Relaxed structures: Fm-3m Au(100) on I41md NbP(001)

5 cells of Au(100) on 4 of NbP(001), with [031] along [010]; the film is strained by +2.6% and +2.6% in the plane and −4.9% along its normal. The learned potential PET-MAD placed the film on the substrate, for up to three pairs of terminations. DFT then relaxed up to 6 Å on each side of the interface, with the rest of the substrate held and the rest of the film rigid, and the same atoms of each slab alone.

The interface (Au30Nb20P20), relaxed in r2SCAN+rVV10:
70
Lattice="6.6686 0 0 0 6.6686 0 0 0 38.4" pbc="T T F"
P 1.668 1.659 7.013
P 5.002 1.659 7.013
P 1.668 4.993 7.013
P 5.002 4.993 7.013
Nb 0.003 3.326 7.896
Nb 3.338 3.326 7.896
Nb 0.003 6.66 7.896
Nb 3.338 6.66 7.896
P 0.002 1.66 9.832
P 3.336 1.66 9.832
P 0.002 4.994 9.832
P 3.336 4.994 9.832
Nb 1.668 3.328 10.798
Nb 5.003 3.328 10.798
Nb 1.668 6.662 10.798
Nb 5.003 6.662 10.798
P 0 0 12.688
P 3.334 0 12.688
P 0 3.334 12.688
P 3.334 3.334 12.688
Nb 1.667 1.667 13.631
Nb 5.002 1.667 13.631
Nb 1.667 5.002 13.631
Nb 5.002 5.002 13.631
P 1.668 3.345 15.534
P 5.003 3.347 15.53
P 1.665 6.658 15.534
P 4.998 6.657 15.53
Nb 0.002 1.668 16.453
Nb 3.33 1.667 16.453
Nb 0.002 5.004 16.522
Nb 3.33 4.999 16.522
P 5 1.667 18.315
P 1.666 1.668 18.367
P 5 5.002 18.425
P 1.666 5.002 18.478
Nb 3.395 0.037 19.329
Nb 0.002 0.101 19.323
Nb 3.331 3.234 19.324
Nb 6.605 3.299 19.329
Au 5 1.669 21.291
Au 2.067 0.355 21.63
Au 1.26 2.997 21.634
Au 3.688 4.578 21.625
Au 6.308 5.438 21.628
Au 5.666 3.557 23.549
Au 4.329 6.457 23.549
Au 0.217 1.011 23.571
Au 3.112 2.337 23.57
Au 1.665 5.011 23.616
Au 2.291 0.353 25.505
Au 1.037 2.996 25.503
Au 3.685 4.384 25.498
Au 6.311 5.632 25.498
Au 4.998 1.674 25.59
Au 0.33 1.007 27.467
Au 2.998 2.341 27.467
Au 5.665 3.674 27.467
Au 1.664 5.008 27.467
Au 4.331 6.342 27.467
Au 2.33 0.338 29.446
Au 4.998 1.672 29.446
Au 0.996 3.006 29.446
Au 3.664 4.339 29.446
Au 6.331 5.673 29.446
Au 0.331 1.006 31.384
Au 2.998 2.34 31.384
Au 5.666 3.673 31.384
Au 1.665 5.007 31.384
Au 4.332 6.341 31.384

The strained slab of Fm-3m Au(100) alone (Au30), relaxed in r2SCAN+rVV10:
30
Lattice="6.6686 0 0 0 6.6686 0 0 0 23.04" pbc="T T F"
Au 2.331 0.34 6.618
Au 5.001 1.672 6.62
Au 1.004 3.011 6.616
Au 3.671 4.341 6.618
Au 6.333 5.678 6.619
Au 0.331 1.007 8.558
Au 3 2.341 8.557
Au 5.669 3.673 8.555
Au 1.665 5.008 8.559
Au 4.328 6.34 8.559
Au 2.328 0.341 10.538
Au 4.997 1.675 10.536
Au 0.999 3.006 10.536
Au 3.667 4.343 10.536
Au 6.33 5.673 10.536
Au 0.33 1.006 12.507
Au 2.998 2.34 12.507
Au 5.665 3.674 12.507
Au 1.664 5.007 12.507
Au 4.331 6.341 12.507
Au 2.33 0.337 14.486
Au 4.998 1.671 14.486
Au 0.996 3.005 14.486
Au 3.664 4.338 14.486
Au 6.331 5.672 14.486
Au 0.331 1.005 16.424
Au 2.998 2.339 16.424
Au 5.666 3.673 16.424
Au 1.665 5.006 16.424
Au 4.332 6.34 16.424
